Relaxed point defects in Ti2ON2 (P1)

Each is one defect in a periodic cell, named by the atoms that it adds and removes. Nearby atoms may have rearranged, and its site needn't be the most stable one. Unless it was free, the lattice is the bulk crystal's, which may come from another functional.

Rh in place of one Ti atom (N32O16RhTi31, charge +3), loosely relaxed in r2SCAN:
80
Lattice="-5.418 3.8463 -6.6824 5.4135 -3.8564 -6.685 -5.44 -7.7077 -0.0018" pbc="T T T"
O -3.135 -4.761 -12.275
Ti -4.973 -4.958 -11.925
O -0.547 -1.373 -11.908
N -4.552 -6.929 -11.686
N -1.896 -6.202 -10.479
O -2.851 -2.23 -10.408
Ti 0.344 -0.562 -10.301
Ti -2.615 -4.37 -10.223
N -4.639 -4.246 -10.19
O -0.726 -3.858 -10.213
N 1.331 -2.14 -10.136
Rh -2.999 2.047 -9.594
O -1.946 -8.909 -8.952
N -4.396 -7.049 -8.95
O -4.706 -1.306 -8.824
O -0.773 -1.228 -8.796
Ti -2.419 -6.834 -8.653
N 1.24 -4.828 -8.721
Ti -2.711 -1.127 -8.742
N -6.848 -4.764 -8.625
Ti -7.767 -3.082 -8.63
Ti 0.36 -3.136 -8.644
Ti -5.162 0.81 -8.614
N -2.826 -4.937 -8.369
N -0.411 -6.881 -8.31
Ti -4.937 -5.159 -8.343
N -3.02 0.636 -8.226
Ti -4.841 -7.985 -7.26
Ti -7.567 -0.291 -7.279
O -0.179 -9.653 -7.191
Ti -2.3 -9.56 -7.175
O -8.865 -4.009 -7.154
O -0.729 -3.998 -7.189
N -6.897 -2.242 -7.086
N 1.227 -2.238 -7.145
O -2.835 -1.957 -7.119
Ti -7.55 -5.726 -6.962
Ti 0.473 -5.676 -7.001
N 3.447 -3.816 -6.914
Ti -5.036 -1.823 -6.9
N -2.958 -7.677 -6.792
N -5.674 -6.275 -6.766
N 2.395 -6.268 -6.8
N -4.661 -3.799 -6.825
N -5.736 0.129 -6.757
Ti -2.707 -3.928 -6.665
Ti -10.836 -3.848 -6.677
N -0.325 -6.988 -5.636
Ti -8.049 -2.968 -5.555
Ti 0.021 -2.922 -5.561
O -0.464 -0.936 -5.61
N -2.984 0.739 -5.622
Ti 2.852 -5.052 -5.479
O -3.13 -5.378 -5.406
Ti -5.212 -4.971 -5.331
N 0.966 -4.658 -5.266
N -7.134 -4.666 -5.249
Ti -2.448 -1.143 -5.18
N -1.727 -9.277 -5.096
Ti -2.203 -7.055 -5.084
Ti -4.876 0.548 -5.084
N -1.879 -3.116 -5.005
N -4.429 -1.374 -5.035
N 3.35 -2.492 -4.382
Ti 0.398 -6.123 -3.957
Ti -2.22 1.545 -3.988
N -4.556 -3.785 -3.795
N 0.634 -2.439 -3.766
O -3.489 -7.611 -3.685
O -5.617 -6.21 -3.727
Ti -2.607 -4.299 -3.625
Ti 0.058 -0.548 -3.58
N -1.462 -5.966 -3.457
N -1.938 -0.414 -3.479
Ti -5.336 -2.028 -3.353
Ti -5.311 -4.778 -2.26
N -1.714 -3.209 -2.273
O -3.456 -5.16 -1.873
Ti -2.2 -1.299 -1.714
N -0.073 -1.106 -1.663

Rh in place of one Ti atom (N32O16RhTi31, charge -3), loosely relaxed in r2SCAN:
80
Lattice="-5.418 3.8463 -6.6824 5.4135 -3.8564 -6.685 -5.44 -7.7077 -0.0018" pbc="T T T"
O -3.156 -4.766 -12.247
O -0.374 -1.518 -12.131
Ti -5.226 -5.03 -11.825
N -4.575 -6.964 -11.701
N -1.872 -0.114 -10.604
N -1.889 -6.219 -10.481
O -2.898 -2.431 -10.484
Ti -2.683 -4.378 -10.272
Ti 0.062 -0.444 -10.343
N -4.661 -4.241 -10.152
O -0.732 -3.875 -10.215
N 1.263 -2.133 -10.133
Rh -7.34 -6.042 -9.766
N -4.37 -7.115 -8.967
Ti -2.595 -0.877 -8.973
O -1.955 -8.903 -8.895
O -4.614 -1.173 -8.928
N 1.246 -4.816 -8.731
Ti -7.833 -3.046 -8.655
Ti -2.439 -6.867 -8.642
Ti 0.392 -3.076 -8.645
O -0.738 -1.32 -8.568
N -6.748 -4.513 -8.525
Ti -4.935 -5.194 -8.367
N -2.852 -4.956 -8.368
N -0.42 -6.862 -8.313
N -3.002 0.834 -8.251
Ti -4.834 -7.992 -7.276
Ti -7.547 -0.277 -7.264
O -0.195 -9.623 -7.151
O -8.878 -3.981 -7.175
O -0.726 -3.996 -7.176
O -2.878 -1.937 -7.193
N -6.896 -2.194 -7.074
N 1.273 -2.242 -7.097
Ti 0.523 -5.681 -6.99
Ti -7.586 -5.623 -7.043
Ti -4.969 -1.765 -6.96
Ti -2.26 -9.486 -6.882
N 3.456 -3.81 -6.886
N -2.978 -7.593 -6.776
N -5.683 -6.274 -6.786
N 2.387 -6.288 -6.84
N -4.68 -3.768 -6.816
N -5.687 0.121 -6.813
Ti -2.728 -3.869 -6.71
Ti -5.408 3.827 -6.693
N -0.297 -6.952 -5.633
Ti -8.058 -2.897 -5.555
Ti 0.044 -2.904 -5.555
O -0.46 -0.919 -5.637
N -2.991 0.786 -5.63
O -3.145 -5.337 -5.401
Ti -5.234 -4.957 -5.366
Ti 2.887 -5.014 -5.398
N 0.983 -4.66 -5.276
N -7.148 -4.625 -5.247
Ti -2.444 -1.111 -5.227
N -4.418 -1.373 -5.06
Ti -4.855 0.577 -5.082
N -1.732 -9.09 -4.996
Ti -2.209 -7.143 -5.015
N -1.907 -3.081 -5.016
Ti 0.409 -6.15 -3.979
Ti -2.284 1.576 -3.967
N -4.587 -3.762 -3.795
N 0.626 -2.399 -3.813
O -5.662 -6.18 -3.724
Ti -2.627 -4.286 -3.662
O -3.533 -7.534 -3.566
Ti 0.119 -0.554 -3.586
N -1.456 -5.927 -3.464
N -1.946 -0.406 -3.503
Ti -5.348 -2 -3.348
Ti -5.358 -4.761 -2.258
N -1.698 -3.195 -2.299
Ti 0.284 -2.966 -2.031
O -3.491 -5.099 -1.865
Ti -2.211 -1.293 -1.706
N -0.1 -1.074 -1.698

Rh in place of one Ti atom (N32O16RhTi31, charge -2, atomic moments summing to 1 μB), loosely relaxed in r2SCAN:
80
Lattice="-5.418 3.8463 -6.6824 5.4135 -3.8564 -6.685 -5.44 -7.7077 -0.0018" pbc="T T T"
O -3.163 -4.77 -12.262
O -0.385 -1.511 -12.115
Ti -5.208 -5.017 -11.855
N -4.577 -6.955 -11.696
N -1.89 -6.215 -10.487
O -2.891 -2.414 -10.466
N -1.824 -0.081 -10.522
Ti -2.677 -4.374 -10.271
Ti 0.099 -0.466 -10.328
N -4.671 -4.255 -10.168
O -0.728 -3.875 -10.211
N 1.271 -2.139 -10.132
Rh -7.681 -5.954 -9.911
N -4.397 -7.082 -8.98
O -1.947 -8.899 -8.909
O -4.618 -1.188 -8.92
Ti -2.61 -0.893 -8.94
N 1.251 -4.819 -8.722
Ti -2.441 -6.861 -8.647
N -6.784 -4.631 -8.592
Ti 0.39 -3.081 -8.638
Ti -7.779 -3.036 -8.638
O -0.723 -1.314 -8.554
N -2.843 -4.944 -8.374
N -0.417 -6.86 -8.312
Ti -4.929 -5.174 -8.348
N -3.065 0.824 -8.234
Ti -4.845 -7.987 -7.274
Ti -7.542 -0.271 -7.258
O -0.183 -9.628 -7.168
O -8.863 -3.978 -7.175
O -0.72 -4 -7.169
O -2.869 -1.936 -7.184
N -6.879 -2.212 -7.083
N 1.274 -2.238 -7.096
Ti 0.531 -5.673 -6.985
Ti -7.6 -5.637 -7.028
Ti -2.267 -9.486 -6.923
N 3.463 -3.807 -6.875
Ti -4.959 -1.766 -6.948
N -2.987 -7.579 -6.802
N -5.698 -6.271 -6.797
N 2.408 -6.273 -6.811
N -4.679 -3.779 -6.826
N -5.692 0.115 -6.805
Ti -2.718 -3.87 -6.704
Ti -5.398 3.833 -6.692
N -0.298 -6.941 -5.635
Ti -8.063 -2.904 -5.551
Ti 0.047 -2.9 -5.55
O -0.454 -0.914 -5.627
N -2.99 0.776 -5.624
O -3.147 -5.339 -5.4
Ti -5.231 -4.963 -5.359
Ti 2.9 -4.997 -5.386
N 0.997 -4.651 -5.265
N -7.148 -4.634 -5.248
Ti -2.438 -1.113 -5.215
N -1.74 -9.073 -5.069
N -4.414 -1.374 -5.056
Ti -4.858 0.576 -5.074
Ti -2.203 -7.133 -5.041
N -1.896 -3.085 -5.01
Ti 0.419 -6.144 -3.973
Ti -2.274 1.571 -3.967
N -4.584 -3.763 -3.8
N 0.665 -2.392 -3.813
O -5.629 -6.19 -3.733
Ti -2.623 -4.289 -3.657
Ti 0.114 -0.546 -3.572
O -3.487 -7.592 -3.544
N -1.447 -5.934 -3.462
N -1.939 -0.403 -3.495
Ti -5.346 -2.001 -3.346
Ti -5.346 -4.761 -2.258
N -1.709 -3.197 -2.29
Ti 0.284 -2.968 -2.018
O -3.479 -5.126 -1.877
Ti -2.208 -1.29 -1.695
N -0.101 -1.079 -1.694

Rh in place of one Ti atom (N32O16RhTi31, atomic moments summing to 0.9 μB), loosely relaxed in r2SCAN:
80
Lattice="-5.418 3.8463 -6.6824 5.4135 -3.8564 -6.685 -5.44 -7.7077 -0.0018" pbc="T T T"
O -3.164 -4.774 -12.273
O -0.44 -1.488 -12.069
Ti -5.167 -4.986 -11.903
N -4.586 -6.951 -11.697
N -1.903 -6.214 -10.49
O -2.879 -2.366 -10.423
N -1.855 0.063 -10.434
Ti -2.668 -4.371 -10.265
Ti 0.105 -0.45 -10.32
N -4.677 -4.253 -10.181
O -0.731 -3.875 -10.218
N 1.266 -2.128 -10.142
Rh -2.633 1.837 -10.06
N -4.437 -7.064 -8.984
O -1.945 -8.907 -8.917
O -4.641 -1.205 -8.908
Ti -2.638 -0.927 -8.927
Ti -2.449 -6.856 -8.658
N -6.867 -4.816 -8.72
N 1.245 -4.823 -8.721
Ti 0.382 -3.073 -8.654
Ti -7.763 -3.084 -8.644
O -0.742 -1.336 -8.571
Ti -4.931 -5.159 -8.361
N -2.847 -4.943 -8.379
N -0.425 -6.863 -8.31
N -3.143 0.838 -8.255
Ti -4.87 -7.984 -7.271
Ti -7.558 -0.28 -7.277
O -0.184 -9.624 -7.163
O -8.851 -4.003 -7.17
O -0.723 -4.001 -7.169
O -2.874 -1.921 -7.171
N -6.878 -2.241 -7.103
N 1.255 -2.239 -7.101
Ti -7.61 -5.666 -6.992
Ti 0.533 -5.665 -6.997
Ti -2.285 -9.48 -6.949
N -4.685 -3.792 -6.856
N 3.456 -3.794 -6.861
Ti -4.974 -1.775 -6.939
N -3.01 -7.584 -6.817
N -5.708 -6.265 -6.792
N 2.421 -6.263 -6.79
N -5.708 0.114 -6.8
Ti -10.843 -3.867 -6.693
Ti -2.711 -3.873 -6.697
N -0.3 -6.934 -5.651
Ti -8.07 -2.918 -5.554
Ti 0.048 -2.922 -5.58
O -0.449 -0.921 -5.589
N -2.996 0.767 -5.642
O -3.147 -5.34 -5.401
Ti -5.223 -4.966 -5.365
Ti 2.909 -4.976 -5.387
N 0.989 -4.646 -5.256
N -7.149 -4.647 -5.246
Ti -2.452 -1.122 -5.221
N -1.739 -9.054 -5.074
Ti -2.171 -7.119 -5.08
N -4.424 -1.375 -5.052
Ti -4.879 0.572 -5.075
N -1.874 -3.092 -5.011
Ti 0.413 -6.135 -3.964
Ti -2.28 1.571 -3.966
N -4.582 -3.772 -3.794
N 0.801 -2.383 -3.815
O -5.605 -6.214 -3.743
Ti -2.625 -4.304 -3.648
Ti 0.053 -0.506 -3.574
O -3.476 -7.693 -3.508
N -1.457 -5.969 -3.462
N -1.962 -0.396 -3.494
Ti -5.347 -2.006 -3.342
Ti -5.344 -4.76 -2.253
N -1.721 -3.2 -2.294
Ti 0.291 -2.978 -1.967
O -3.471 -5.167 -1.891
Ti -2.215 -1.293 -1.688
N -0.125 -1.079 -1.701

Rh in place of one Ti atom (N32O16RhTi31, charge +2, atomic moments summing to 0.8 μB), loosely relaxed in r2SCAN:
80
Lattice="-5.418 3.8463 -6.6824 5.4135 -3.8564 -6.685 -5.44 -7.7077 -0.0018" pbc="T T T"
O -3.128 -4.768 -12.268
Ti -5.025 -4.955 -11.904
O -0.547 -1.39 -11.929
N -4.536 -6.953 -11.701
N -1.966 1.249 -11.012
N -1.891 -6.208 -10.482
O -2.845 -2.216 -10.413
Ti 0.313 -0.533 -10.319
Ti -2.616 -4.374 -10.24
N -4.631 -4.227 -10.181
O -0.729 -3.854 -10.212
N 1.315 -2.121 -10.139
Rh -3.02 2.068 -9.596
N -4.405 -7.044 -8.963
O -1.95 -8.912 -8.924
O -4.706 -1.307 -8.829
O -0.772 -1.232 -8.776
Ti -2.425 -6.84 -8.653
N 1.24 -4.824 -8.721
Ti -2.708 -1.133 -8.743
N -6.837 -4.756 -8.634
Ti -7.763 -3.08 -8.642
Ti 0.366 -3.123 -8.645
Ti -5.151 0.814 -8.623
N -2.825 -4.939 -8.374
N -0.414 -6.879 -8.312
Ti -4.936 -5.151 -8.343
N -3.018 0.635 -8.246
Ti -4.849 -7.976 -7.275
Ti -7.568 -0.291 -7.272
O -0.17 -9.657 -7.194
O -8.861 -4.009 -7.167
O -0.731 -3.996 -7.192
Ti -2.301 -9.542 -7.093
N -6.892 -2.238 -7.093
N 1.224 -2.232 -7.135
O -2.84 -1.96 -7.118
Ti -7.563 -5.72 -6.992
Ti 0.479 -5.674 -6.999
N 3.451 -3.812 -6.921
Ti -5.034 -1.82 -6.903
N -2.971 -7.647 -6.795
N -5.681 -6.275 -6.776
N 2.401 -6.259 -6.793
N -4.659 -3.802 -6.82
N -5.73 0.129 -6.763
Ti -2.705 -3.953 -6.655
Ti -10.831 -3.848 -6.685
N -0.318 -6.997 -5.649
Ti -8.048 -2.958 -5.559
Ti 0.019 -2.918 -5.562
O -0.471 -0.929 -5.614
N -2.993 0.747 -5.623
Ti 2.853 -5.019 -5.477
O -3.125 -5.389 -5.399
Ti -5.213 -4.979 -5.333
N -7.134 -4.665 -5.256
N 0.954 -4.663 -5.271
Ti -2.453 -1.135 -5.18
N -1.652 -9.309 -5.052
Ti -2.198 -7.137 -5.079
Ti -4.879 0.555 -5.086
N -1.884 -3.113 -5.003
N -4.431 -1.372 -5.034
Ti 0.394 -6.124 -3.961
Ti -2.236 1.559 -3.986
N -4.561 -3.787 -3.794
N 0.644 -2.437 -3.781
O -3.508 -7.582 -3.67
O -5.633 -6.205 -3.725
Ti -2.61 -4.309 -3.629
Ti 0.052 -0.546 -3.587
N -1.458 -5.973 -3.462
N -1.945 -0.41 -3.479
Ti -5.336 -2.029 -3.352
Ti -5.325 -4.78 -2.253
N -1.713 -3.213 -2.275
O -3.457 -5.157 -1.874
Ti -2.198 -1.3 -1.709
N -0.082 -1.105 -1.673

Y in place of one Ti atom (N32O16Ti31Y, charge +1), loosely relaxed in r2SCAN:
80
Lattice="-5.418 3.8463 -6.6824 5.4135 -3.8564 -6.685 -5.44 -7.7077 -0.0018" pbc="T T T"
Ti 0.004 -0.087 -13.303
O -3.182 -4.764 -12.258
O -0.468 -1.508 -12.054
Ti -5.203 -4.999 -11.868
N -4.581 -6.974 -11.633
N -1.894 -6.196 -10.465
N -1.886 0.092 -10.473
O -2.908 -2.355 -10.414
Ti 0.061 -0.464 -10.333
Ti -2.69 -4.365 -10.239
N -4.69 -4.23 -10.163
O -0.772 -3.796 -10.221
N 1.224 -2.103 -10.158
Ti -2.637 1.857 -10.016
N -4.424 -7.073 -8.981
O -4.649 -1.17 -8.939
Ti -2.646 -0.901 -8.932
O -2.059 -8.954 -8.836
N 0.207 -7.038 -8.683
Ti -2.571 -6.939 -8.702
N -6.886 -4.844 -8.725
N 1.257 -4.69 -8.696
Ti -7.642 -3.069 -8.647
Ti 0.35 -3.047 -8.621
Ti -5.139 0.866 -8.632
O -0.758 -1.261 -8.548
Ti -4.922 -5.131 -8.385
N -2.832 -4.999 -8.359
N -3.127 0.857 -8.295
Ti -4.908 -8.005 -7.251
O -8.851 -3.965 -7.155
O -0.756 -3.994 -7.176
O -2.879 -1.937 -7.177
Ti -7.539 -0.282 -7.233
Ti 0.609 -5.728 -7.074
N 1.226 -2.215 -7.065
Ti -7.67 -5.628 -7.026
N -6.815 -2.252 -7.012
Ti -4.958 -1.767 -6.956
O -0.245 -9.715 -6.936
Ti -2.334 -9.48 -6.89
N -4.675 -3.8 -6.91
N -3.034 -7.545 -6.801
N -5.75 -6.255 -6.844
N 2.451 -6.255 -6.797
N 3.431 -3.789 -6.832
N -5.658 0.145 -6.822
Ti -2.718 -3.878 -6.677
N -0.321 -6.949 -5.743
N -3.022 0.77 -5.662
Ti 0.032 -2.953 -5.572
O -0.489 -0.938 -5.625
Ti -5.286 -5.049 -5.499
Ti -8.06 -2.903 -5.536
Ti 2.88 -4.942 -5.358
O -3.262 -5.259 -5.274
N 0.974 -4.66 -5.291
N -7.169 -4.633 -5.242
Ti -2.456 -1.143 -5.208
Ti -2.185 -7.083 -5.087
N -4.449 -1.376 -5.065
Ti -4.883 0.6 -5.093
N -1.777 -9.002 -4.994
N -1.889 -3.083 -4.994
O -5.668 -6.373 -4.096
Ti 0.425 -6.121 -4.01
Ti -2.353 1.563 -4.016
N 0.828 -2.364 -3.83
Ti -2.579 -4.228 -3.552
Ti 0.062 -0.583 -3.641
N -1.415 -5.966 -3.49
N -1.984 -0.41 -3.502
O -3.507 -7.646 -3.421
Ti -5.399 -1.791 -3.407
N -4.487 -3.487 -3.246
Y -5.279 -5.352 -2.251
N -1.663 -3.154 -2.269
O -3.203 -5.2 -1.797
Ti -2.201 -1.247 -1.683
N -0.121 -1.013 -1.704

Y in place of one Ti atom (N32O16Ti31Y, charge +3), loosely relaxed in r2SCAN:
80
Lattice="-5.418 3.8463 -6.6824 5.4135 -3.8564 -6.685 -5.44 -7.7077 -0.0018" pbc="T T T"
O -3.184 -4.795 -12.301
O -0.446 -1.505 -12.12
Ti -5.205 -5.004 -11.928
N -4.596 -6.973 -11.691
N -1.943 -6.214 -10.49
N -1.873 0.059 -10.478
O -2.882 -2.386 -10.429
Ti -2.741 -4.358 -10.286
O -0.725 -3.832 -10.32
Ti 0.096 -0.403 -10.32
N -4.702 -4.279 -10.195
N 1.213 -2.067 -10.145
Ti -2.62 1.85 -10.036
Ti -0.16 -5.646 -9.844
N -4.492 -7.037 -8.967
O -4.647 -1.224 -8.985
Ti -2.597 -0.908 -8.967
O -2.092 -8.916 -8.873
N -6.92 -4.85 -8.721
N 1.247 -4.723 -8.658
Ti -2.497 -6.837 -8.633
Ti -7.758 -3.112 -8.65
Ti 0.37 -3.018 -8.595
Ti -5.109 0.908 -8.63
O -0.801 -1.323 -8.517
Ti -4.959 -5.146 -8.422
N -2.88 -4.89 -8.396
N -0.565 -6.644 -8.258
N -3.122 0.816 -8.29
Ti -4.868 -7.994 -7.286
Ti -5.025 -1.861 -7.256
O -8.865 -4.007 -7.168
O -0.746 -3.939 -7.193
Ti -7.543 -0.308 -7.248
O -0.192 -9.651 -7.105
N -6.89 -2.299 -7.1
N 1.259 -2.211 -7.1
Ti -7.709 -5.678 -7.009
Ti 0.521 -5.622 -7.005
O -3.013 -1.893 -7.031
Ti -2.312 -9.474 -6.949
N -4.71 -3.834 -6.871
N -3.045 -7.546 -6.785
N -5.803 -6.315 -6.839
N 2.429 -6.273 -6.804
N 3.443 -3.781 -6.837
Ti -2.733 -3.88 -6.666
N -5.611 -0.075 -6.709
N -0.294 -6.968 -5.675
Ti -8.077 -2.936 -5.554
O -0.401 -0.916 -5.571
N -3.085 0.699 -5.605
Ti -5.285 -5.156 -5.533
Ti 0.123 -2.937 -5.548
Ti 2.885 -4.961 -5.38
O -3.218 -5.282 -5.278
N 0.987 -4.647 -5.253
Ti -2.281 -1.11 -5.258
N -7.154 -4.676 -5.239
Ti -2.187 -7.139 -5.083
Ti -4.975 0.775 -5.055
N -1.754 -9.069 -5.042
N -1.737 -3.127 -5.028
N -4.024 -2.02 -4.431
Ti 0.452 -6.188 -4.039
Ti -2.339 1.559 -3.95
O -5.602 -6.26 -3.894
N -4.207 -3.13 -3.902
N 0.826 -2.359 -3.76
Ti -2.313 -4.344 -3.643
Ti 0.076 -0.519 -3.567
O -3.456 -7.71 -3.516
N -1.374 -6.035 -3.476
N -1.962 -0.412 -3.496
Y -5.32 -4.783 -2.287
N -1.639 -3.173 -2.246
O -3.254 -5.12 -1.975
Ti -2.21 -1.276 -1.656
N -0.119 -1.056 -1.675
Ti -5.435 -7.678 -0.017

Y in place of one Ti atom (N32O16Ti31Y, atomic moments summing to 0.8 μB), loosely relaxed in r2SCAN:
80
Lattice="-5.418 3.8463 -6.6824 5.4135 -3.8564 -6.685 -5.44 -7.7077 -0.0018" pbc="T T T"
O -3.18 -4.784 -12.279
O -0.453 -1.523 -12.062
Ti -5.208 -5.013 -11.874
N -4.579 -6.985 -11.658
N -1.927 -6.216 -10.485
N -1.877 0.072 -10.473
O -2.887 -2.378 -10.418
Ti -2.695 -4.378 -10.273
Ti 0.077 -0.457 -10.314
N -4.69 -4.26 -10.168
O -0.751 -3.868 -10.212
N 1.229 -2.134 -10.156
Ti 0.026 -5.782 -9.992
Ti -2.631 1.852 -10.013
N -4.469 -7.056 -8.968
O -2.101 -8.971 -8.851
O -4.636 -1.193 -8.912
Ti -2.637 -0.904 -8.935
Ti -2.454 -6.835 -8.655
N -6.888 -4.832 -8.71
N 1.255 -4.777 -8.709
Ti -7.692 -3.072 -8.634
Ti 0.368 -3.061 -8.643
O -0.758 -1.319 -8.57
Ti -4.936 -5.161 -8.38
N -2.871 -4.933 -8.383
N -0.503 -6.699 -8.31
N -3.115 0.85 -8.293
Ti -4.879 -7.973 -7.27
Ti -7.543 -0.271 -7.267
O -8.85 -3.974 -7.165
O -0.731 -3.978 -7.173
O -2.87 -1.921 -7.17
N -6.839 -2.247 -7.061
N 1.234 -2.236 -7.083
O -0.21 -9.702 -7.023
Ti -7.62 -5.655 -6.994
Ti 0.521 -5.647 -7.017
Ti -4.962 -1.779 -6.956
Ti -2.336 -9.497 -6.911
N -4.674 -3.793 -6.872
N -3.031 -7.583 -6.786
N -5.731 -6.258 -6.802
N 2.415 -6.274 -6.806
N 3.439 -3.808 -6.831
N -5.671 0.125 -6.809
Ti -2.707 -3.867 -6.706
Ti -5.408 3.785 -6.646
N -0.288 -6.968 -5.66
Ti 0.079 -2.921 -5.557
O -0.457 -0.914 -5.592
N -3.007 0.763 -5.643
Ti -8.08 -2.916 -5.549
O -3.134 -5.327 -5.392
Ti -5.227 -4.984 -5.431
Ti 2.899 -4.97 -5.36
N -7.146 -4.642 -5.242
N 0.976 -4.645 -5.247
Ti -2.442 -1.121 -5.213
Ti -2.175 -7.13 -5.074
Ti -4.891 0.564 -5.069
N -1.753 -9.068 -5.013
N -1.846 -3.078 -5.021
N -4.428 -1.399 -5.042
Ti 0.435 -6.151 -3.989
Ti -2.315 1.567 -3.976
O -5.613 -6.284 -3.916
N -4.459 -3.596 -3.888
N 0.832 -2.348 -3.806
Ti -2.498 -4.283 -3.67
Ti 0.059 -0.529 -3.606
O -3.455 -7.695 -3.484
N -1.411 -5.988 -3.479
N -1.965 -0.397 -3.493
N -1.672 -3.166 -2.299
Y -5.333 -4.9 -2.219
Ti 0.286 -2.972 -1.962
O -3.255 -5.147 -1.894
Ti -2.212 -1.287 -1.673
N -0.121 -1.053 -1.69

Y in place of one Ti atom (N32O16Ti31Y, charge +2, atomic moments summing to 0.7 μB), loosely relaxed in r2SCAN:
80
Lattice="-5.418 3.8463 -6.6824 5.4135 -3.8564 -6.685 -5.44 -7.7077 -0.0018" pbc="T T T"
O -3.179 -4.792 -12.298
O -0.441 -1.495 -12.112
Ti -5.206 -4.996 -11.925
N -4.596 -6.965 -11.689
N -1.952 -6.21 -10.481
N -1.874 0.064 -10.473
O -2.881 -2.38 -10.426
Ti -2.73 -4.359 -10.283
O -0.715 -3.84 -10.33
Ti 0.09 -0.406 -10.312
N -4.697 -4.275 -10.193
N 1.221 -2.069 -10.142
Ti -2.619 1.849 -10.028
Ti -0.096 -5.657 -9.875
N -4.492 -7.038 -8.964
O -2.081 -8.92 -8.877
O -4.644 -1.248 -8.925
Ti -2.609 -0.923 -8.94
N -6.912 -4.848 -8.709
N 1.254 -4.728 -8.666
Ti -2.482 -6.819 -8.637
Ti -7.742 -3.098 -8.636
Ti 0.378 -3.016 -8.592
Ti -5.114 0.897 -8.623
O -0.776 -1.318 -8.537
Ti -4.949 -5.148 -8.417
N -2.871 -4.89 -8.396
N -0.563 -6.641 -8.258
N -3.119 0.814 -8.285
Ti -4.875 -7.981 -7.275
O -8.858 -3.996 -7.17
O -0.734 -3.941 -7.19
Ti -7.537 -0.299 -7.248
O -0.19 -9.644 -7.107
N -6.864 -2.289 -7.089
N 1.258 -2.211 -7.092
O -2.923 -1.911 -7.1
Ti -4.988 -1.85 -7.138
Ti -2.304 -9.466 -6.951
Ti -7.69 -5.683 -7
Ti 0.521 -5.625 -7.007
N -4.69 -3.834 -6.893
N -3.044 -7.559 -6.783
N -5.783 -6.292 -6.817
N 2.427 -6.273 -6.798
N 3.446 -3.777 -6.835
Ti -2.713 -3.875 -6.682
N -5.627 -0.033 -6.712
N -0.295 -6.958 -5.663
O -0.439 -0.927 -5.568
N -3.083 0.677 -5.597
Ti -5.266 -5.1 -5.503
Ti -8.078 -2.93 -5.541
Ti 0.107 -2.927 -5.54
Ti 2.886 -4.95 -5.37
O -3.189 -5.306 -5.321
N -7.164 -4.677 -5.241
N 0.988 -4.644 -5.245
Ti -2.358 -1.151 -5.2
Ti -2.188 -7.132 -5.079
Ti -4.974 0.772 -5.051
N -1.746 -9.069 -5.038
N -1.751 -3.136 -5.017
N -4.173 -2.081 -4.663
Ti 0.444 -6.176 -4.019
N -4.351 -3.224 -4.012
Ti -2.33 1.551 -3.951
O -5.587 -6.261 -3.901
N 0.829 -2.36 -3.763
Ti -2.384 -4.325 -3.646
Ti 0.07 -0.518 -3.579
O -3.448 -7.709 -3.512
N -1.39 -6.002 -3.476
N -1.947 -0.397 -3.471
Y -5.309 -4.761 -2.308
N -1.641 -3.178 -2.25
O -3.262 -5.131 -1.951
Ti -2.21 -1.288 -1.653
N -0.116 -1.065 -1.672
Ti -5.432 -7.675 -0.02
